Relaxed crystal structures

AgGaO2 (Pna21), relaxed in PBE:
{"group": "Pna2_1", "cell": {"a": 5.636, "b": 7.215, "c": 5.589}, "sites": [["Ag", "4a", 0.05, 0.1293, 0], ["Ga", "4a", 0.0619, 0.6245, 0.003], ["O", "4a", 0.0406, 0.5824, 0.3324], ["O", "4a", 0.1188, 0.1662, 0.4255]]}

Sr2GaSbO6 (I4/m), relaxed in PBE:
{"group": "I4/m", "cell": {"a": 5.588, "c": 8.109}, "sites": [["Sr", "4d", 0, 0.5, 0.25], ["Ga", "2a", 0, 0, 0], ["Sb", "2b", 0, 0, 0.5], ["O", "4e", 0, 0, 0.2522], ["O", "8h", 0.2065, 0.2926, 0]]}

Sr2GaSbO6 (P21/c), relaxed in PBE:
{"group": "P2_1/n", "cell": {"a": 5.656, "b": 5.633, "c": 7.964, "beta": 90.02}, "sites": [["Sr", "4e", 0.0035, 0.5177, 0.2496], ["Ga", "2a", 0, 0, 0], ["Sb", "2d", 0, 0, 0.5], ["O", "4e", -0.0557, -0.0065, 0.2504], ["O", "4e", 0.2271, 0.274, 0.0292], ["O", "4e", 0.2747, -0.2266, 0.0292]]}

GaAsO4 (I41md), relaxed in PBE:
{"group": "I4_1md", "cell": {"a": 6.404, "c": 5.866}, "sites": [["Ga", "4a", 0, 0, 0], ["As", "4a", 0, 0, 0.5179], ["O", "8b", 0, 0.308, -0.0096], ["O", "8b", 0, 0.3112, 0.5206]]}

NaGaTe2 (I-42d), relaxed in PBE:
{"group": "I-42d", "cell": {"a": 7.151, "c": 11.007}, "sites": [["Na", "4a", 0, 0, 0], ["Ga", "4b", 0, 0, 0.5], ["Te", "8d", 0.3041, 0.25, 0.125]]}

K2LiGaAs2 (Ibam), relaxed in PBE:
{"group": "Ibam", "cell": {"a": 6.325, "b": 15.27, "c": 6.411}, "sites": [["K", "8j", 0.7353, 0.1706, 0], ["Li", "4b", 0.5, 0, 0.25], ["Ga", "4a", 0, 0, 0.25], ["As", "8j", 0.2265, 0.0922, 0]]}

BiGaTeO6 (P-31c), relaxed in PBE:
{"group": "P-31c", "cell": {"a": 5.234, "c": 10.11}, "sites": [["Bi", "2b", 0, 0, 0], ["Ga", "2c", "1/3", "2/3", 0.25], ["Te", "2d", "2/3", "1/3", 0.25], ["O", "12i", 0.3739, 0.0074, 0.142]]}
